Relaxed structures: Fm-3m K2SnCl6(111) on Immm Rb2PtS2(011)

2 cells of K2SnCl6(111) on 4 of Rb2PtS2(011), with [10-1] along [100]; the film is strained by +4.2% and +0.7% in the plane and −1.2% along its normal. The learned potential PET-MAD placed the film on the substrate, for up to three pairs of terminations. DFT then relaxed up to 6 Å on each side of the interface, with the rest of the substrate held and the rest of the film rigid, and the same atoms of each slab alone.

The interface (48 Cl, 16 K, 16 Pt, 32 Rb, 32 S and 8 Sn atoms), relaxed in r2SCAN+rVV10:
152
Lattice="-7.283 0 0 0 -12.191 0 0 0 57.6" pbc="T T F"
Rb -3.644 -10.524 6.972
Rb -0.003 -10.524 6.972
Rb -5.465 -4.429 6.972
Rb -1.823 -4.429 6.972
S -5.467 -7.806 7.477
S -1.826 -7.806 7.477
S -3.646 -1.711 7.477
S -0.005 -1.711 7.477
Pt -3.648 -6.911 8.709
Pt -0.006 -6.911 8.709
Pt -5.468 -0.816 8.709
Pt -1.827 -0.816 8.709
S -3.647 -12.067 9.917
S -0.006 -12.067 9.917
S -5.468 -5.971 9.917
S -1.827 -5.971 9.917
Rb -5.466 -9.305 10.535
Rb -1.824 -9.305 10.535
Rb -3.645 -3.21 10.535
Rb -0.004 -3.21 10.535
Rb -3.642 -6.228 12.737
Rb 0 -6.228 12.737
Rb -5.462 -0.133 12.737
Rb -1.821 -0.133 12.737
S -3.642 -9.562 13.309
S 0 -9.562 13.309
S -5.462 -3.466 13.309
S -1.821 -3.466 13.309
Pt -5.462 -8.652 14.535
Pt -1.821 -8.652 14.535
Pt -3.642 -2.557 14.535
Pt 0 -2.557 14.535
S -3.642 -7.743 15.762
S 0 -7.743 15.762
S -5.462 -1.647 15.762
S -1.821 -1.647 15.762
Rb -3.642 -11.077 16.333
Rb 0 -11.077 16.333
Rb -5.462 -4.981 16.333
Rb -1.821 -4.981 16.333
Rb -5.462 -7.997 18.57
Rb -1.821 -7.997 18.57
Rb -3.642 -1.902 18.57
Rb 0 -1.902 18.57
S -5.462 -11.331 19.142
S -1.821 -11.331 19.142
S -3.642 -5.236 19.142
S 0 -5.236 19.142
Pt -3.642 -10.422 20.368
Pt 0 -10.422 20.368
Pt -5.462 -4.326 20.368
Pt -1.821 -4.326 20.368
S -5.462 -9.512 21.595
S -1.821 -9.512 21.595
S -3.642 -3.417 21.595
S 0 -3.417 21.595
Rb -3.642 -6.751 22.166
Rb 0 -6.751 22.166
Rb -5.462 -0.655 22.166
Rb -1.821 -0.655 22.166
Rb -3.646 -9.754 24.392
Rb -0.005 -9.783 24.425
Rb -5.458 -3.688 24.424
Rb -1.816 -3.658 24.39
S -5.5 -7.027 25.005
S -1.838 -6.992 24.958
S -7.245 -0.93 25.005
S -3.627 -0.896 24.959
Pt -5.433 -12.179 26.208
Pt -3.667 -6.102 26.192
Pt -0.031 -6.085 26.206
Pt -1.797 -0.007 26.192
S -3.587 -11.268 27.374
S -1.875 -5.171 27.37
S -7.268 -11.315 27.477
S -5.481 -5.221 27.477
Rb -1.689 -8.497 27.982
Rb -3.773 -2.41 27.972
Rb -5.339 -8.585 28.072
Rb -0.129 -2.485 28.076
Cl -4.593 -10.876 30.579
Cl -0.914 -4.776 30.575
Cl -3.194 -7.659 30.664
Cl -2.3 -1.556 30.662
K -0.496 -11.246 31.024
Cl -6.71 -8.107 31.044
K -5.01 -5.157 31.022
Cl -6.073 -2.016 31.057
Sn -4.605 -9.057 32.189
Sn -0.901 -2.962 32.189
Cl -2.601 -9.969 33.319
Cl -2.913 -3.865 33.311
Cl -6.101 -10.292 33.707
Cl -4.641 -7.137 33.714
K -1.065 -7.069 33.726
Cl -6.699 -4.204 33.709
K -4.45 -0.968 33.73
Cl -0.862 -1.046 33.716
K -4.574 -9.119 36.481
Cl -0.936 -9.091 36.477
Cl -6.468 -6.104 36.48
Cl -2.683 -6.1 36.485
Cl -4.578 -2.995 36.477
K -0.933 -3.024 36.481
Cl -6.324 -0.004 36.485
Cl -2.826 -0.008 36.48
Sn -0.933 -7.095 37.876
Sn -4.574 -1 37.876
Cl -4.569 -11.194 39.275
K -0.933 -11.166 39.271
Cl -6.47 -8.094 39.271
Cl -2.681 -8.085 39.271
K -4.575 -5.071 39.271
Cl -0.928 -5.099 39.275
Cl -6.323 -1.99 39.271
Cl -2.829 -1.998 39.271
Cl -6.468 -10.167 42.114
Cl -2.683 -10.164 42.12
Cl -4.578 -7.059 42.111
K -0.933 -7.087 42.116
Cl -6.324 -4.068 42.12
Cl -2.826 -4.072 42.114
K -4.574 -0.992 42.116
Cl -0.936 -0.964 42.111
Sn -0.933 -11.159 43.511
Sn -4.574 -5.063 43.511
Cl -6.47 -12.157 44.906
Cl -2.681 -12.149 44.906
Cl -0.928 -9.162 44.91
K -4.575 -9.134 44.906
Cl -6.323 -6.053 44.906
Cl -2.829 -6.062 44.906
Cl -4.569 -3.067 44.91
K -0.933 -3.039 44.906
K -0.936 -11.19 47.718
Cl -4.601 -11.134 47.717
Cl -2.85 -8.187 47.742
K -4.578 -5.094 47.718
Cl -0.959 -5.039 47.717
Cl -6.492 -2.092 47.742
Cl -6.292 -8.153 47.755
Cl -2.651 -2.058 47.755
Sn -4.574 -9.178 49.197
Sn -0.933 -3.082 49.197
K -0.941 -7.163 50.153
K -4.583 -1.067 50.153
Cl -6.349 -10.189 50.527
Cl -2.817 -10.231 50.515
Cl -6.458 -4.136 50.515
Cl -2.707 -4.093 50.527
Cl -4.548 -7.182 50.572
Cl -0.907 -1.086 50.572

The strained slab of Fm-3m K2SnCl6(111) alone (48 Cl, 16 K and 8 Sn atoms), relaxed in r2SCAN+rVV10:
72
Lattice="-7.283 0 0 0 -12.191 0 0 0 33.6" pbc="T T F"
Cl -2.644 -8.399 6.947
Cl -6.384 -2.244 6.91
Cl -4.922 -11.107 6.982
Cl -6.142 -7.799 6.976
Cl -1.274 -5.029 7.013
Cl -2.615 -1.772 7.053
K -0.893 -11.124 7.392
K -4.517 -4.96 7.388
Sn -4.555 -9.094 8.29
Sn -0.934 -3.007 8.315
Cl -2.996 -10.33 9.749
Cl -4.233 -7.14 9.747
Cl -6.577 -4.19 9.731
Cl -6.396 -9.8 9.779
K -0.949 -7.067 9.763
Cl -2.711 -3.765 9.848
K -4.604 -1.001 9.784
Cl -0.628 -1.046 9.766
K -4.576 -9.134 12.626
Cl -0.938 -9.105 12.621
Cl -6.469 -6.118 12.624
Cl -2.684 -6.114 12.63
Cl -4.58 -3.01 12.621
K -0.935 -3.038 12.626
Cl -6.326 -0.019 12.63
Cl -2.828 -0.023 12.624
Sn -0.935 -7.11 14.021
Sn -4.576 -1.014 14.021
Cl -4.571 -11.209 15.42
K -0.935 -11.181 15.415
Cl -6.472 -8.108 15.416
Cl -2.683 -8.1 15.416
K -4.577 -5.085 15.415
Cl -0.929 -5.113 15.42
Cl -6.325 -2.004 15.416
Cl -2.831 -2.013 15.416
Cl -6.469 -10.182 18.259
Cl -2.684 -10.178 18.265
Cl -4.58 -7.074 18.256
K -0.935 -7.102 18.261
Cl -6.326 -4.082 18.265
Cl -2.828 -4.086 18.259
K -4.576 -1.006 18.261
Cl -0.938 -0.978 18.256
Sn -0.935 -11.173 19.655
Sn -4.576 -5.078 19.655
Cl -6.472 -12.172 21.051
Cl -2.683 -12.163 21.051
Cl -0.929 -9.177 21.054
K -4.577 -9.149 21.05
Cl -6.325 -6.068 21.051
Cl -2.831 -6.076 21.051
Cl -4.571 -3.081 21.054
K -0.935 -3.053 21.05
K -0.938 -11.204 23.863
Cl -4.603 -11.149 23.862
Cl -6.294 -8.168 23.9
Cl -2.852 -8.202 23.887
K -4.58 -5.109 23.863
Cl -0.961 -5.053 23.862
Cl -6.494 -2.106 23.887
Cl -2.653 -2.072 23.9
Sn -4.576 -9.192 25.341
Sn -0.935 -3.097 25.341
K -0.943 -7.177 26.297
K -4.585 -1.082 26.297
Cl -6.351 -10.203 26.672
Cl -2.818 -10.245 26.66
Cl -4.55 -7.196 26.716
Cl -6.46 -4.15 26.66
Cl -2.709 -4.108 26.672
Cl -0.909 -1.101 26.716
